Relaxed structures from a DFT study of interstitial O near the interface of amorphous HfO2 on amorphous InGaZn4O7

They can include metastable forms and reference structures, such as a clean host or a free molecule. Learned potentials proposed many of the starting structures, and made any amorphous part.

A periodic cell (Ga22Hf80In22O315Zn88), relaxed in HSE06:
527
Lattice="11 11 0 -11 11 0 0 0 26.5684" pbc="T T T"
O -6.615 8.616 0.133
O 4.396 8.613 0.114
O -0.048 7.11 0.544
O -0.054 18.111 0.546
O 2.954 6.479 0.64
O 2.942 17.483 0.656
In 1.47 2.513 0.846
O -4.226 8.963 0.911
O 6.781 8.964 0.899
O -1.284 9.491 0.878
In 1.473 13.505 0.85
O -1.281 20.495 0.88
Zn 0.166 21.784 1.05
Zn -3.66 7.095 1.103
Zn 0.161 10.781 1.051
Zn -3.656 18.096 1.097
O -4.835 5.541 1.321
O -4.832 16.542 1.314
Zn -8.144 8.373 1.435
Zn 2.862 8.373 1.408
Zn -5.091 12.786 1.414
Zn 5.906 12.784 1.413
O 1.298 4.477 1.458
O -9.142 9.965 1.526
O 1.864 9.966 1.5
O -5.841 10.975 1.514
O 5.161 10.972 1.505
O 1.288 15.467 1.464
In -3.014 10.502 1.565
In 7.989 10.504 1.562
O -0.128 1.583 2.019
Zn 4.42 6.032 1.955
O -0.129 12.576 2.026
Zn 4.419 17.035 1.965
Zn -0.826 7.913 2.176
Zn -7.678 11.071 2.171
Zn 3.324 11.067 2.167
Zn -0.826 18.919 2.177
O -3.174 12.421 2.293
O 7.825 12.422 2.29
Zn -5.464 9.152 2.492
Zn 5.541 9.154 2.477
O -8.371 12.876 2.471
O 2.629 12.869 2.477
O -5.586 14.217 2.595
O 5.411 14.213 2.594
O -2.103 4.115 2.688
Zn -4.083 4.365 2.701
O -2.1 15.113 2.689
Zn -4.079 15.368 2.696
Ga -1.693 2.355 2.762
O -2.565 7.233 2.78
Ga -1.692 13.353 2.766
O -2.565 18.232 2.778
O -6.766 7.814 2.874
O 4.236 7.818 2.857
Zn 1.483 5.177 3.202
Zn 1.483 16.173 3.205
O 3.464 5.432 3.61
O 7.05 9.949 3.565
O -3.95 9.951 3.572
O 3.462 16.425 3.614
Zn 0.992 1.852 3.718
O 0.12 6.504 3.661
Zn 0.992 12.849 3.723
In -7.256 14.217 3.727
In 3.744 14.214 3.731
O 0.122 17.502 3.662
O -0.738 9.169 3.92
O -0.739 20.166 3.922
O -7.011 10.586 4.023
O 3.986 10.584 4.021
In -1.952 5.694 4.123
In -1.947 16.695 4.121
O 1.737 3.537 4.431
Zn -2.787 8.65 4.399
Zn 8.212 8.651 4.397
Zn -5.212 11.224 4.399
Zn 5.787 11.224 4.391
O 1.736 14.533 4.435
O -1.033 1.878 4.499
O -1.036 12.878 4.505
O -3.905 4.879 4.623
Ga 3.644 7.074 4.569
O 2.195 8.351 4.6
O -3.901 15.88 4.62
Ga 3.636 18.061 4.59
O 2.194 19.35 4.6
Zn -0.863 10.939 4.727
Zn 10.137 10.94 4.721
Ga 0.405 7.95 4.773
Ga 0.406 18.948 4.775
O -5.982 13.081 5.043
O 5.018 13.079 5.042
O -9.72 11.307 5.097
O 1.278 11.307 5.105
Ga -8.262 10.033 5.176
Ga 2.738 10.035 5.179
Zn -4.633 14.37 5.484
Zn 6.366 14.369 5.495
O -2.717 7.19 5.665
O -5.945 7.396 5.704
O 5.056 7.397 5.696
O -2.715 18.19 5.664
Zn 1.047 4.684 5.912
O -0.955 4.958 5.86
Zn 1.053 15.684 5.914
O -0.951 15.959 5.86
Zn -1.431 3.06 6.094
Zn -4.471 6.149 6.081
O -2.089 10.437 6.132
O 8.908 10.439 6.125
Zn -1.427 14.062 6.098
Zn -4.469 17.151 6.077
O 2.364 6.083 6.291
O 2.375 17.085 6.285
O -4.983 10.863 6.394
O 6.018 10.858 6.383
O 0.078 7.938 6.575
O 0.084 18.934 6.576
Ga 1.193 1.346 6.652
Ga 1.192 12.348 6.659
O -3.229 13.432 6.748
O 7.773 13.431 6.742
Zn -5.641 8.989 6.767
Zn 5.365 8.993 6.753
Zn -6.321 12.321 6.777
Zn 4.677 12.312 6.774
O 0.466 2.987 6.921
O -7.697 9.512 6.89
O 3.304 9.513 6.891
O 0.468 13.991 6.927
O -5.633 15.52 6.886
O 5.367 15.523 6.892
Ga -3.309 11.519 6.955
Ga 7.687 11.522 6.951
In -1.536 6.572 7.32
In -1.532 17.57 7.319
Zn -0.811 9.571 7.371
O -8.14 12.134 7.407
O 2.858 12.134 7.414
Zn -0.813 20.569 7.357
Zn 3.71 5.3 7.472
Zn 3.714 16.309 7.489
Zn 1.983 7.658 7.55
Zn 1.998 18.659 7.557
O 0.138 0.284 7.722
O 0.133 11.29 7.731
O -3.363 5.54 7.99
O -3.362 16.538 7.989
O -4.66 8.361 8.373
O 6.35 8.353 8.361
In -4.406 14.671 8.412
In 6.586 14.674 8.425
Ga -8.331 10.464 8.477
Ga 2.666 10.462 8.479
O -5.757 13.037 8.521
O 5.25 13.034 8.502
Zn 0.648 3.891 8.713
O -0.312 5.579 8.725
Zn 0.649 14.895 8.722
O -0.329 16.572 8.736
O -1.609 19.396 8.739
O 3.5 6.915 8.847
O -1.607 8.398 8.754
O 1.47 9.085 8.848
O -3.301 11.271 8.765
O 7.699 11.273 8.759
O 1.477 20.088 8.849
O 2.617 4.151 8.883
O 2.617 15.15 8.897
O 3.507 17.902 8.854
Zn -7.674 13.363 9.205
Zn 3.329 13.359 9.214
Ga 0.255 0.925 9.451
Zn -6.368 8.366 9.499
Zn 4.644 8.37 9.463
Ga 0.26 11.927 9.461
In -4.26 6.474 9.608
O -6.805 10.268 9.607
O 4.2 10.259 9.603
Zn -5.243 11.52 9.595
Zn 5.741 11.557 9.635
In -4.248 17.469 9.612
O -0.303 2.595 9.809
In -3.294 9.348 9.817
In 7.702 9.354 9.795
O -8.943 11.792 9.832
O 2.059 11.775 9.844
O -0.292 13.599 9.822
O -5.654 15.919 10.007
O 5.363 15.906 10.027
In -0.065 8.947 10.289
In -0.072 19.94 10.272
In 3.301 5.541 10.419
O -0.871 10.88 10.4
O 10.128 10.873 10.388
Zn 8.255 12.363 10.437
O -3.634 14.146 10.4
O 7.37 14.132 10.4
In 3.311 16.512 10.445
Ga -0.721 5.924 10.454
Zn -2.757 12.372 10.451
Ga -0.726 16.928 10.467
O -2.567 6.128 10.868
O -4.921 7.999 10.868
O 6.051 7.982 10.859
O -2.571 17.126 10.887
O 4.094 13.084 11.039
O 0.506 7.138 11.077
O -4.1 10.994 11.105
O 6.912 10.986 11.101
O -6.957 13.123 11.077
O 0.512 18.142 11.06
Zn -5.436 14.385 11.32
Zn 5.573 14.361 11.361
O -2.062 8.877 11.495
In -7.673 11.033 11.545
In 3.345 10.979 11.542
O -2.08 19.863 11.472
Zn -2.587 4.282 11.635
O -0.592 4.561 11.707
Zn -2.585 15.286 11.657
O -0.582 15.565 11.721
Zn -0.258 2.634 11.769
Zn -0.23 13.638 11.778
O -9.379 9.839 11.938
O 1.607 9.816 11.938
O 2.259 4.677 12.009
O 3.714 17.931 12.016
O 3.715 6.913 12.104
O 2.317 15.589 12.063
Zn 2.045 7.964 12.17
Zn -1.583 10.635 12.245
Zn 9.403 10.613 12.231
Zn 2.061 18.98 12.152
Zn 2.656 2.773 12.312
O -1.922 12.621 12.296
O 9.08 12.599 12.295
Zn 2.755 13.66 12.397
Zn -2.687 7.384 12.537
Ga -5.831 7.932 12.583
Ga 5.179 7.96 12.578
O -6.306 9.729 12.552
O 4.736 9.744 12.588
Zn -2.683 18.395 12.567
O 1.027 1.846 12.947
Zn -4.661 10.802 12.955
Zn 6.393 10.787 12.962
O 1.023 12.838 12.976
Zn 0.454 5.518 13.096
O -5.856 15.087 13.115
Zn 0.544 16.449 13.082
O 5.153 15.013 13.169
O -4.429 7.023 13.406
O 6.547 7.053 13.444
Zn 3.433 5.245 13.548
O -7.209 11.936 13.543
O 3.742 11.938 13.454
O -2.818 4.102 13.559
O -2.842 15.121 13.576
Zn 3.476 16.088 13.617
Zn -9.978 10.861 13.699
Zn 1.036 10.879 13.693
O 1.419 18.088 13.732
O 1.383 7.153 13.785
O -4.469 12.644 13.769
O 6.562 12.618 13.801
O -0.797 20.959 13.847
O -1.412 6.645 13.86
O -0.818 9.992 13.889
Ga -2.739 13.294 13.864
Ga 8.288 13.274 13.874
O -1.44 17.673 13.903
Zn -4.504 5.093 13.971
Zn -4.519 16.12 14.036
O 2.923 3.297 14.291
O -3.882 9.608 14.31
O 7.221 9.604 14.301
Zn -0.204 19.121 14.341
Zn -0.272 8.148 14.353
O 2.961 14.184 14.396
Zn -7.026 10.141 14.463
Hf -6.197 13.436 14.52
O -0.094 4.262 14.64
Zn 4.08 10.281 14.624
O -6.482 8.132 14.675
Hf 4.821 13.241 14.678
O -0.08 15.266 14.65
O 4.526 8.247 14.753
O -8.909 9.61 14.856
O 2.178 9.762 14.901
Hf 1.153 2.714 14.967
Hf 1.142 13.705 14.992
O -1.745 12.519 15.192
O 9.341 12.533 15.189
Hf -1.73 5.268 15.361
O 3.093 5.805 15.413
Hf 2.578 7.759 15.428
Hf -2.29 10.336 15.384
Hf 8.811 10.309 15.404
Hf -1.703 16.291 15.393
O 3.098 16.703 15.434
Hf 2.55 18.644 15.433
Hf -4.508 7.845 15.54
Hf 6.539 7.887 15.545
O -3.737 5.9 15.617
O -9.917 11.868 15.562
O 0.937 11.877 15.605
O -3.695 16.948 15.643
O -5.852 14.943 15.922
O 4.797 11.701 16.02
O 5.107 14.758 16.045
O -2.509 8.33 16.069
O 0.642 18.686 16.145
O -2.808 3.765 16.224
O 0.638 7.987 16.165
O -2.805 14.785 16.244
O -2.497 19.381 16.167
O -6.753 10.994 16.276
O -6.278 12.364 16.341
O -0.574 20.927 16.52
O -0.789 10.019 16.641
O 7.592 11.435 16.58
O -3.519 11.459 16.559
O 1.838 3.358 16.777
O 1.828 14.314 16.816
Hf -9.549 10.322 16.882
Hf 1.278 10.293 16.869
O -5.651 6.528 17.01
O 5.383 6.588 17.024
O 5.888 9.117 17.029
Hf 3.397 4.673 17.08
O -1.174 6.034 17.136
O -5.061 9.033 17.085
Hf 3.389 15.626 17.14
O -8.084 8.729 17.174
O 2.891 8.787 17.201
Hf -2.291 13.076 17.227
Hf 8.744 13.078 17.217
O -1.22 17.024 17.204
Hf -4.414 4.701 17.371
Hf -4.406 15.733 17.372
Hf -0.919 8.048 17.464
Hf -0.815 19.036 17.486
Hf -5.173 11.082 17.714
Hf 5.865 11.081 17.677
O -0.766 3.51 18.057
O 1.916 11.707 18.08
O -9.04 11.769 18.106
O -0.77 14.506 18.06
Hf -6.503 7.916 18.195
Hf 4.473 7.944 18.188
O -0.856 1.006 18.271
O 2.98 6.227 18.309
O -0.876 12.041 18.306
O 7.236 13.832 18.316
O -3.765 13.86 18.337
O 2.972 17.213 18.329
O -6.132 15.214 18.443
Hf 0.902 2.344 18.524
Hf 0.889 13.313 18.518
O 4.884 15.243 18.509
O 0.309 9.402 18.648
O 0.426 20.405 18.607
O -3.327 5.793 18.731
O -3.359 16.816 18.778
O -2.258 8.657 18.92
O -2.187 19.668 18.942
O -6.263 9.859 19.012
O 4.724 9.898 18.961
O -3.517 11.26 19.041
O 7.47 11.261 19.045
O 2.3 3.802 19.221
Hf -1.464 5.1 19.194
O 5.089 12.491 19.227
O 2.311 14.793 19.219
Hf -1.485 16.084 19.199
O 0.308 6.867 19.344
O -5.885 12.469 19.268
O 0.327 17.9 19.346
Hf -1.646 10.6 19.572
Hf 9.345 10.619 19.582
O 5.631 7.444 19.831
O -5.366 7.397 19.851
Hf 1.846 5.679 20.079
Hf -6.824 14.218 20.073
Hf 4.171 14.223 20.101
Hf 1.845 16.678 20.084
Hf -3.347 7.692 20.306
Hf 7.665 7.687 20.28
Hf -3.811 12.964 20.337
Hf 7.184 12.979 20.316
O -2.366 3.626 20.368
Hf 1.061 8.76 20.368
O -2.367 14.614 20.388
Hf 1.069 19.762 20.368
O 0.601 1.998 20.514
O 0.62 12.992 20.522
O 2.755 7.566 20.615
O -8.608 10.31 20.58
O 2.391 10.299 20.569
Hf -6.65 10.958 20.59
Hf 4.35 10.966 20.562
O 2.752 18.567 20.64
O -0.072 4.673 20.73
O -0.067 15.678 20.715
O -2.026 6.396 20.923
O -2.026 12.105 20.86
O 8.965 12.125 20.85
O -2.018 17.398 20.922
O -0.136 21.33 21.041
O -0.127 10.33 21.057
O -5.12 14.412 21.101
O 5.886 14.407 21.115
O 3.566 4.983 21.178
O -7.686 12.668 21.172
O 3.319 12.655 21.185
O 3.56 15.989 21.194
O -2.65 9.499 21.295
O 8.338 9.516 21.296
O 6.147 11.517 21.445
O -4.848 11.503 21.466
Hf -1.012 2.737 21.576
Hf -0.998 13.719 21.571
Hf -6.316 7.376 21.682
Hf 4.69 7.381 21.666
Hf -9.434 11.719 21.829
Hf 1.572 11.7 21.838
O -6.298 9.43 21.924
O 4.717 9.435 21.891
O -0.052 7.979 22.067
O 6.713 7.967 22.15
O -0.059 18.978 22.068
O -4.297 7.974 22.17
O 1.4 5.938 22.304
O 1.391 16.934 22.314
Hf -0.78 5.889 22.455
Hf -0.781 16.885 22.451
O 5.726 5.878 22.647
O -5.267 5.878 22.661
Hf -4.411 10.023 22.74
Hf 6.603 10.025 22.706
O -3.171 13.519 22.666
O 7.854 13.537 22.668
Hf -1.124 9.856 22.848
Hf -1.115 20.851 22.847
O -0.165 1.156 22.941
O -0.163 12.15 22.945
O 1.733 3.26 22.971
O -9.401 9.723 23.001
O 1.627 9.72 23.008
O 1.735 14.267 22.983
Hf -4.47 15.063 22.962
Hf 6.534 15.063 22.971
Hf 2.956 4.681 23.13
Hf 2.954 15.691 23.147
O -0.703 3.944 23.196
O -0.708 14.935 23.186
O -2.73 5.487 23.429
O 3.557 7.277 23.353
O -2.733 16.484 23.421
O 3.548 18.253 23.364
Hf 1.53 7.707 23.459
Hf 1.523 18.706 23.457
O -2.722 10.877 23.568
O 8.283 10.88 23.56
O -6.385 14.477 23.629
O 4.614 14.482 23.634
O -2.176 8.267 23.793
O -8.639 11.989 23.77
O 2.352 11.992 23.781
O -2.173 19.269 23.789
Hf -3.897 7.066 24.104
Hf -3.892 18.069 24.09
O -5.278 11.582 24.246
O 5.727 11.597 24.24
Hf 0.535 2.471 24.487
O -0.043 6.717 24.473
O -4.952 8.879 24.513
O 6.056 8.887 24.489
Hf 0.538 13.466 24.489
O -0.044 17.721 24.476
Hf -3.252 12.504 24.65
Hf 7.753 12.501 24.645
O -0.22 9.659 24.735
O -0.225 20.665 24.743
Zn -1.868 4.137 24.887
O 2.459 5.674 24.851
Hf -6.947 12.881 24.853
Hf 4.054 12.882 24.851
Zn -1.868 15.135 24.88
O 2.454 16.671 24.873
Hf -9.169 10.435 24.984
Hf 1.836 10.43 24.995
O -3.826 14.575 24.957
O 7.173 14.573 24.962
O -1.463 2.102 25.101
O -1.466 13.098 25.097
O -5.413 6.121 25.266
O 5.595 6.119 25.252
O 2.146 8.41 25.275
O 2.15 19.42 25.267
Hf -7.104 7.162 25.473
Hf 3.906 7.161 25.456
O 2.392 2.897 25.594
Hf -1.152 8.09 25.64
O 2.39 13.894 25.602
Hf -1.154 19.091 25.64
O -0.014 4.105 25.733
O 3.662 11.018 25.746
O -0.021 15.105 25.728
O -7.347 11.022 25.753
O -2.807 6.984 25.91
O -2.809 17.985 25.902
O 0.815 0.878 26.045
Hf 5.56 10.182 26.049
O 0.812 11.874 26.048
Hf -5.45 10.182 26.065
O -3.723 11.386 26.317
O 7.283 11.386 26.311
Zn -5.097 15.4 26.253
Zn 5.898 15.398 26.259
Hf 1.091 5.639 26.391
O -5.893 13.601 26.371
O 5.101 13.601 26.374
Hf 1.082 16.633 26.401
